Relaxed point defects in Be2GeSiN4 (I-4)

Each is one defect in a periodic cell, named by the atoms that it adds and removes. Nearby atoms may have rearranged, and its site needn't be the most stable one. Unless it was free, the lattice is the bulk crystal's, which may come from another functional.

Fe in place of one Ge atom (Be24FeGe11N48Si12, charge -1, atomic moments summing to 4.6 μB), loosely relaxed in r2SCAN:
96
Lattice="-6.1724 -6.1724 -4.1331 6.1724 -6.1724 -4.1331 4.115 -4.115 8.2662" pbc="T T T"
Be 0.011 -10.303 -6.193
N 1.122 -11.243 -5.255
N -1.086 -9.292 -5.213
N 3.039 -9.281 -5.216
Be 2.049 -14.388 -4.124
Be 2.045 -10.299 -4.146
Ge -4.116 -8.225 -4.13
Ge 0.001 -8.241 -4.135
Ge 4.114 -8.227 -4.131
Be -6.17 -6.172 -4.129
Be 2.056 -6.177 -4.135
N 3.054 -11.26 -3.059
N 1.058 -9.32 -3.056
N 5.173 -9.328 -3.07
N -5.173 -7.14 -3.061
N -1.055 -7.146 -3.06
N 3.042 -7.145 -3.069
N -3.038 -5.205 -3.073
N 1.057 -5.203 -3.058
N 5.175 -5.206 -3.06
N -1.103 -11.225 -3.017
Be 2.042 -12.357 -2.078
Si -0.018 -10.297 -2.075
Si 4.113 -10.289 -2.072
Be -2.058 -8.227 -2.063
Be 2.055 -8.235 -2.072
Be 6.162 -8.215 -2.059
Si -4.122 -6.156 -2.062
Si 0.001 -6.175 -2.067
Si 4.125 -6.191 -2.062
Be -2.056 -4.116 -2.071
Be 2.063 -4.12 -2.067
N 3.155 -13.346 -1.066
N 0.966 -11.348 -1.075
N 5.09 -11.342 -1.078
N -0.967 -9.214 -1.063
N 3.135 -9.238 -1.081
N 5.052 -7.276 -1.119
N -3.142 -7.23 -1.08
N 0.974 -7.23 -1.075
N -0.971 -5.116 -1.078
N 3.144 -5.114 -1.083
N 0.975 -3.116 -1.079
Be 4.119 -12.344 -0.003
Ge -2.054 -10.284 -0.003
Ge 2.053 -10.292 -0.005
Ge 6.173 -10.278 0
Be 0.001 -8.227 0.002
Be 4.128 -8.222 -0.012
Ge -2.063 -6.173 -0.001
Ge 2.067 -6.171 -0.002
Fe 6.173 -6.172 -0.003
Be 0.001 -4.117 -0.004
Be 4.124 -4.128 0.008
N 1 -13.319 1.073
N 5.119 -13.305 1.064
N 3.116 -11.373 1.075
N 7.233 -11.37 1.075
N -3.106 -9.207 1.082
N 1.001 -9.201 1.078
N 5.113 -9.201 1.079
N -0.997 -7.254 1.078
N 3.118 -7.26 1.074
N 7.275 -7.293 1.117
N 1.002 -5.086 1.074
N 3.11 -3.135 1.078
Si 2.061 -12.35 2.064
Si 6.175 -12.345 2.064
Be 0.003 -10.287 2.066
Be 4.12 -10.286 2.062
Be 8.231 -10.286 2.069
Si -2.054 -8.229 2.069
Si 2.062 -8.228 2.064
Si 6.191 -8.222 2.058
Be 0.002 -6.168 2.066
Be 4.131 -6.161 2.055
Si 2.057 -4.11 2.069
N 1.088 -11.288 3.052
N 5.197 -11.29 3.054
N -1.079 -9.29 3.057
N 3.034 -9.289 3.053
N 7.142 -9.303 3.068
N 1.089 -7.169 3.055
N 5.204 -7.173 3.057
N 3.02 -5.17 3.066
N 1.086 -3.052 3.056
Be 2.062 -10.29 4.128
Ge 0.007 -8.23 4.137
Ge 4.12 -8.228 4.128
Ge 8.233 -8.238 4.132
Be 2.058 -6.168 4.133
Be 6.174 -6.175 4.127
N 3.059 -7.143 5.206
N 5.178 -5.202 5.208
Si 4.117 -6.172 6.197
N 3.149 -5.114 7.19

Fe in place of one Ge atom (Be24FeGe11N48Si12, charge +1, atomic moments summing to 1 μB), relaxed in r2SCAN:
96
Lattice="-6.1724 -6.1724 -4.1331 6.1724 -6.1724 -4.1331 4.115 -4.115 8.2662" pbc="T T T"
Be -0.041 -10.274 -6.204
N 1.038 -11.338 -5.184
N -1.089 -9.286 -5.205
N 3.016 -9.302 -5.196
Be 2.063 -10.275 -4.086
Ge -0.001 -8.224 -4.127
Ge 4.115 -8.23 -4.128
Be -2.062 -6.178 -4.126
Be 2.053 -6.166 -4.13
N -1.004 -11.31 -3.074
N 3.062 -11.249 -3.051
N 1.068 -9.308 -3.053
N -5.174 -7.16 -3.06
N -1.061 -7.145 -3.051
N 1.06 -5.203 -3.053
N 5.173 -5.187 -3.065
N 5.18 -9.304 -3.044
N 3.069 -7.139 -3.043
N -3.073 -5.203 -3.039
Be 2.072 -12.299 -2.056
Si 0.036 -10.284 -2.055
Si 4.126 -10.28 -2.056
Be -2.046 -8.239 -2.07
Be 2.065 -8.216 -2.056
Be 6.214 -8.243 -2.072
Si -4.111 -6.209 -2.07
Si -0.001 -6.173 -2.061
Si 4.113 -6.137 -2.073
Be -2.064 -4.119 -2.056
Be 2.047 -4.111 -2.068
N 3.132 -13.336 -1.089
N 0.989 -11.342 -1.065
N 5.088 -11.349 -1.07
N -0.972 -9.244 -1.086
N 3.158 -9.211 -1.068
N -3.136 -7.241 -1.071
N 0.973 -7.233 -1.072
N 5.136 -7.179 -1.053
N -0.974 -5.112 -1.071
N 3.138 -5.109 -1.07
N 0.968 -3.119 -1.075
Ge 2.049 -14.389 -0.008
Be -0.003 -12.34 0.011
Be 4.11 -12.341 0.003
Ge 2.069 -10.276 0.015
Ge 6.175 -10.295 0.004
Be -4.103 -8.238 -0.04
Be 0.003 -8.232 0.002
Be 4.113 -8.237 0.046
Ge -2.052 -6.172 0.005
Ge 2.052 -6.175 0.005
Fe 6.173 -6.172 0.003
Be 0.003 -4.115 0.002
Be 4.105 -4.112 -0.039
Ge 2.064 -2.069 -0.007
N 0.994 -13.314 1.079
N 5.104 -13.327 1.09
N 3.121 -11.373 1.083
N 7.229 -11.38 1.082
N -3.131 -9.193 1.07
N 0.995 -9.201 1.081
N 5.108 -9.206 1.077
N -0.999 -7.263 1.075
N 3.113 -7.264 1.083
N 7.18 -7.208 1.057
N 0.995 -5.09 1.079
N 3.131 -3.159 1.074
Si 2.053 -12.339 2.066
Si 6.168 -12.35 2.074
Be -0.006 -10.287 2.07
Be 4.112 -10.293 2.079
Be 8.224 -10.287 2.065
Si -2.062 -8.229 2.063
Si 2.049 -8.234 2.079
Si 6.137 -8.231 2.076
Be -0.002 -6.177 2.071
Be 4.102 -6.215 2.079
Si 2.064 -4.129 2.063
N 7.142 -9.275 3.045
N 1.084 -11.284 3.061
N 5.203 -11.285 3.065
N -1.095 -9.289 3.058
N 3.025 -9.291 3.067
N 1.079 -7.174 3.066
N 5.189 -7.169 3.068
N 3.038 -5.184 3.051
N 1.094 -3.064 3.057
Ge -0.01 -8.234 4.139
Ge 4.105 -8.233 4.148
Be 2.053 -6.183 4.14
Ge 4.111 -4.119 4.134
N 3.046 -7.147 5.219
N 5.169 -5.198 5.214
Si 4.109 -6.173 6.202
N 3.135 -5.113 7.191
Be 4.111 -4.116 8.26
